Relaxed structures from a DFT study of Ir(CH2CHCH2)(CO)2 adsorbed on Al/Ir-terminated IrAl(110)

They can include metastable forms and reference structures, such as a clean host or a free molecule. Learned potentials proposed many of the starting structures, and made any amorphous part.

A slab (Al32C5H5Ir33O2), relaxed in rev-vdW-DF2 with the first 32 atoms held:
77
Lattice="10.4141 0 0 -3.4714 9.8185 0 0 0 25" pbc="T T F"
Ir 0.868 1.227 6
Al 3.471 1.227 6
Ir 6.075 1.227 6
Al 8.678 1.227 6
Al 0 3.682 6
Ir 2.603 3.682 6
Al 5.207 3.682 6
Ir 7.81 3.682 6
Ir -0.868 6.136 6
Al 1.736 6.136 6
Ir 4.339 6.136 6
Al 6.943 6.136 6
Al -1.736 8.591 6
Ir 0.868 8.591 6
Al 3.471 8.591 6
Ir 6.075 8.591 6
Al 0 0 8.126
Ir 2.603 0 8.126
Al 5.207 0 8.126
Ir 7.81 0 8.126
Ir -0.868 2.455 8.126
Al 1.736 2.455 8.126
Ir 4.339 2.455 8.126
Al 6.943 2.455 8.126
Al -1.736 4.909 8.126
Ir 0.868 4.909 8.126
Al 3.471 4.909 8.126
Ir 6.075 4.909 8.126
Ir -2.603 7.364 8.126
Al 0 7.364 8.126
Ir 2.603 7.364 8.126
Al 5.207 7.364 8.126
Ir 6.068 1.223 10.196
Ir 0.815 1.259 10.229
Ir 2.575 3.709 10.219
Ir 7.816 3.679 10.229
Ir -0.833 6.137 10.191
Ir 4.389 6.097 10.244
Al -1.732 8.616 10.238
Ir 0.876 8.589 10.188
Al 3.474 8.571 10.245
Ir 6.074 8.587 10.193
Al 3.45 1.227 10.26
Al 8.655 1.208 10.284
Al 0.011 3.699 10.32
Al 5.201 3.663 10.292
Al 1.759 6.14 10.308
Al 6.953 6.136 10.298
Ir -2.553 7.439 12.245
Ir 4.291 2.415 12.27
Al -1.655 5.028 12.321
Ir 2.644 7.396 12.279
Ir 4.308 9.74 12.262
Ir -0.876 9.81 12.267
Al 6.86 2.335 12.43
Ir 9.552 2.379 12.41
Ir 0.903 4.896 12.442
Ir 6.061 4.909 12.444
Al 1.731 2.42 12.507
Al 3.476 4.912 12.502
Al 0.058 7.404 12.465
Al 5.245 7.362 12.523
Al 6.937 9.796 12.526
Al 1.703 9.796 12.561
Ir 7.947 3.831 14.229
C 9.316 2.311 14.448
C 0.489 5.024 14.622
C 6.32 4.968 14.55
H -1.297 6.27 14.874
H 0.885 4.092 15.048
H 1.121 5.856 14.971
C -0.902 5.268 15.101
O 9.708 1.65 15.351
O 5.705 5.449 15.44
C -1.585 4.547 16.114
H -1.073 3.735 16.635
H 8.047 5.055 16.681

A slab (Al32C5H5Ir33O2), relaxed in rev-vdW-DF2 with the first 32 atoms held:
77
Lattice="10.4141 0 0 -3.4714 9.8185 0 0 0 25" pbc="T T F"
Ir 0.868 1.227 6
Al 3.471 1.227 6
Ir 6.075 1.227 6
Al 8.678 1.227 6
Al 0 3.682 6
Ir 2.603 3.682 6
Al 5.207 3.682 6
Ir 7.81 3.682 6
Ir -0.868 6.136 6
Al 1.736 6.136 6
Ir 4.339 6.136 6
Al 6.943 6.136 6
Al -1.736 8.591 6
Ir 0.868 8.591 6
Al 3.471 8.591 6
Ir 6.075 8.591 6
Al 0 0 8.126
Ir 2.603 0 8.126
Al 5.207 0 8.126
Ir 7.81 0 8.126
Ir -0.868 2.455 8.126
Al 1.736 2.455 8.126
Ir 4.339 2.455 8.126
Al 6.943 2.455 8.126
Al -1.736 4.909 8.126
Ir 0.868 4.909 8.126
Al 3.471 4.909 8.126
Ir 6.075 4.909 8.126
Ir -2.603 7.364 8.126
Al 0 7.364 8.126
Ir 2.603 7.364 8.126
Al 5.207 7.364 8.126
Ir 0.9 1.197 10.232
Al 8.674 1.233 10.246
Ir 6.024 1.26 10.238
Ir 2.643 3.662 10.232
Ir 7.8 3.687 10.194
Ir -0.877 6.145 10.194
Al 1.729 6.139 10.246
Ir 4.34 6.137 10.192
Ir 0.82 8.628 10.238
Ir 6.074 8.59 10.192
Al 3.466 1.231 10.282
Al -0.006 3.686 10.277
Al 5.214 3.701 10.304
Al 6.938 6.139 10.253
Al -1.752 8.578 10.303
Al 3.47 8.592 10.27
Ir 7.835 0.033 12.258
Ir 9.507 2.446 12.269
Ir 0.863 4.949 12.268
Ir 6.098 4.964 12.285
Ir 2.581 7.33 12.257
Ir 7.766 7.323 12.285
Al 1.624 2.533 12.435
Al 1.832 9.75 12.41
Ir 2.533 0.047 12.489
Ir 4.269 2.505 12.489
Al 6.943 2.492 12.473
Al 3.473 4.968 12.493
Al -0.035 7.35 12.472
Al 5.168 7.391 12.549
Al 6.888 9.797 12.493
Al -1.721 4.898 12.559
C 2.298 0.133 14.441
C 4.101 2.697 14.44
Ir 4.342 0.611 14.557
O 1.557 0.065 15.364
O 3.912 3.418 15.362
H 3.024 8.925 15.404
H 6.743 1.558 15.803
H 0.808 7.84 15.783
C 2.229 9.476 15.915
C 5.817 1.063 16.1
C 0.949 8.879 16.09
H 5.24 1.568 16.88
H 0.273 9.237 16.871

A slab (Al32C5H5Ir33O2), relaxed in rev-vdW-DF2 with the first 32 atoms held:
77
Lattice="10.4141 0 0 -3.4714 9.8185 0 0 0 25" pbc="T T F"
Ir 0.868 1.227 6
Al 3.471 1.227 6
Ir 6.075 1.227 6
Al 8.678 1.227 6
Al 0 3.682 6
Ir 2.603 3.682 6
Al 5.207 3.682 6
Ir 7.81 3.682 6
Ir -0.868 6.136 6
Al 1.736 6.136 6
Ir 4.339 6.136 6
Al 6.943 6.136 6
Al -1.736 8.591 6
Ir 0.868 8.591 6
Al 3.471 8.591 6
Ir 6.075 8.591 6
Al 0 0 8.126
Ir 2.603 0 8.126
Al 5.207 0 8.126
Ir 7.81 0 8.126
Ir -0.868 2.455 8.126
Al 1.736 2.455 8.126
Ir 4.339 2.455 8.126
Al 6.943 2.455 8.126
Al -1.736 4.909 8.126
Ir 0.868 4.909 8.126
Al 3.471 4.909 8.126
Ir 6.075 4.909 8.126
Ir -2.603 7.364 8.126
Al 0 7.364 8.126
Ir 2.603 7.364 8.126
Al 5.207 7.364 8.126
Ir 0.9 1.196 10.232
Al 8.674 1.233 10.25
Ir 6.026 1.263 10.234
Ir 2.643 3.663 10.231
Ir 7.801 3.687 10.194
Ir -0.876 6.144 10.194
Al 1.729 6.139 10.25
Ir 4.34 6.139 10.193
Ir 0.818 8.626 10.234
Ir 6.074 8.591 10.193
Al 3.465 1.232 10.281
Al -0.005 3.685 10.276
Al 5.215 3.703 10.305
Al 6.939 6.14 10.254
Al -1.752 8.577 10.306
Al 3.47 8.592 10.27
Ir 7.835 0.029 12.262
Ir 9.512 2.447 12.269
Ir 0.864 4.944 12.269
Ir 6.099 4.965 12.286
Ir 2.584 7.332 12.262
Ir 7.767 7.323 12.287
Al 1.633 2.527 12.433
Al 1.833 9.751 12.383
Ir 2.549 0.044 12.486
Ir 4.279 2.494 12.481
Al 6.948 2.494 12.478
Al 3.475 4.964 12.492
Al -0.035 7.346 12.479
Al 6.894 9.797 12.494
Al -1.721 4.899 12.558
Al 5.171 7.39 12.556
C 2.307 0.161 14.46
Ir 4.317 0.639 14.541
C 4.077 2.688 14.453
O 3.897 3.445 15.35
O 1.537 0.069 15.359
H 6.763 0.484 15.593
H 1.826 8.224 15.618
C 5.906 1.019 16.015
C 1.039 8.857 16.039
H 6.09 2.05 16.323
H 0.134 8.343 16.367
C 4.855 0.285 16.625
H 4.174 0.774 17.327

A slab (Al32C5H5Ir33O2), relaxed in rev-vdW-DF2 with the first 32 atoms held:
77
Lattice="10.4141 0 0 -3.4714 9.8185 0 0 0 25" pbc="T T F"
Ir 0.868 1.227 6
Al 3.471 1.227 6
Ir 6.075 1.227 6
Al 8.678 1.227 6
Al 0 3.682 6
Ir 2.603 3.682 6
Al 5.207 3.682 6
Ir 7.81 3.682 6
Ir -0.868 6.136 6
Al 1.736 6.136 6
Ir 4.339 6.136 6
Al 6.943 6.136 6
Al -1.736 8.591 6
Ir 0.868 8.591 6
Al 3.471 8.591 6
Ir 6.075 8.591 6
Al 0 0 8.126
Ir 2.603 0 8.126
Al 5.207 0 8.126
Ir 7.81 0 8.126
Ir -0.868 2.455 8.126
Al 1.736 2.455 8.126
Ir 4.339 2.455 8.126
Al 6.943 2.455 8.126
Al -1.736 4.909 8.126
Ir 0.868 4.909 8.126
Al 3.471 4.909 8.126
Ir 6.075 4.909 8.126
Ir -2.603 7.364 8.126
Al 0 7.364 8.126
Ir 2.603 7.364 8.126
Al 5.207 7.364 8.126
Ir 0.875 1.225 10.188
Al 3.473 1.206 10.245
Ir 6.074 1.223 10.193
Al 8.682 1.252 10.238
Ir 2.596 3.678 10.196
Ir 7.757 3.714 10.23
Ir 4.345 6.133 10.228
Ir -0.897 6.164 10.219
Ir 0.917 8.552 10.243
Ir 6.109 8.592 10.191
Al -0.022 3.682 10.26
Al 5.183 3.663 10.284
Al 1.73 6.117 10.291
Al 6.954 6.153 10.32
Al -1.713 8.595 10.308
Al 3.482 8.591 10.297
Ir 7.86 0.075 12.245
Ir 2.643 0.032 12.279
Ir 4.307 2.376 12.262
Ir 9.537 2.446 12.267
Ir 0.819 4.87 12.27
Al 5.287 7.483 12.32
Al 3.388 4.789 12.43
Ir 6.079 4.834 12.411
Ir -2.57 7.35 12.443
Ir 2.588 7.364 12.443
Al 0.058 0.04 12.465
Al 6.936 2.433 12.526
Al 8.673 4.874 12.507
Al 0.004 7.366 12.502
Al 1.773 9.817 12.523
Al 1.703 2.432 12.561
Ir 4.473 6.287 14.228
C 5.841 4.765 14.447
C 2.848 7.426 14.549
C 7.43 7.478 14.623
H 5.645 8.723 14.872
H 7.83 6.548 15.05
H -2.354 8.312 14.971
C 6.038 7.721 15.1
O 6.23 4.104 15.351
O 2.233 7.91 15.437
C 5.355 7.001 16.114
H 5.865 6.189 16.635
H 4.574 7.513 16.68

A slab (Al32C5H5Ir33O2), relaxed in rev-vdW-DF2 with the first 32 atoms held:
77
Lattice="10.4141 0 0 -3.4714 9.8185 0 0 0 25" pbc="T T F"
Ir 0.868 1.227 6
Al 3.471 1.227 6
Ir 6.075 1.227 6
Al 8.678 1.227 6
Al 0 3.682 6
Ir 2.603 3.682 6
Al 5.207 3.682 6
Ir 7.81 3.682 6
Ir -0.868 6.136 6
Al 1.736 6.136 6
Ir 4.339 6.136 6
Al 6.943 6.136 6
Al -1.736 8.591 6
Ir 0.868 8.591 6
Al 3.471 8.591 6
Ir 6.075 8.591 6
Al 0 0 8.126
Ir 2.603 0 8.126
Al 5.207 0 8.126
Ir 7.81 0 8.126
Ir -0.868 2.455 8.126
Al 1.736 2.455 8.126
Ir 4.339 2.455 8.126
Al 6.943 2.455 8.126
Al -1.736 4.909 8.126
Ir 0.868 4.909 8.126
Al 3.471 4.909 8.126
Ir 6.075 4.909 8.126
Ir -2.603 7.364 8.126
Al 0 7.364 8.126
Ir 2.603 7.364 8.126
Al 5.207 7.364 8.126
Ir 0.831 1.249 10.23
Ir 6.078 1.222 10.188
Ir 7.836 3.639 10.21
Ir 2.557 3.721 10.229
Al 5.186 3.671 10.238
Ir -0.863 6.133 10.237
Ir 4.339 6.138 10.191
Ir 0.871 8.598 10.193
Al 3.485 8.593 10.24
Ir 6.119 8.56 10.229
Al 3.468 1.245 10.259
Al 8.679 1.204 10.304
Al -0.01 3.674 10.319
Al 6.944 6.129 10.297
Al 1.745 6.163 10.285
Al -1.719 8.601 10.288
Ir 6.009 4.847 12.245
Ir 2.618 0.063 12.268
Ir 4.342 2.466 12.269
Al 8.57 4.808 12.318
Ir 2.662 7.419 12.264
Ir 4.309 9.763 12.27
Ir 0.946 4.921 12.424
Ir 7.786 7.401 12.431
Al 0.089 7.489 12.422
Al 6.934 9.798 12.445
Al 6.903 2.393 12.463
Ir 9.545 2.423 12.466
Al 1.774 2.472 12.482
Al 3.486 4.925 12.541
Al 5.208 7.335 12.533
Al 5.213 0.04 12.569
Ir -1 5.976 14.187
C 0.85 5.164 14.466
C -0.36 2.069 14.583
C 8.854 2.849 14.64
C 7.852 7.125 14.581
H 7.947 2.247 14.794
H 9.976 1.015 14.873
H 0.566 2.534 14.939
C 8.751 4.216 15.268
O 1.53 5.002 15.423
H 7.703 4.421 15.522
O 7.223 7.602 15.462
H -1.055 4.242 16.187
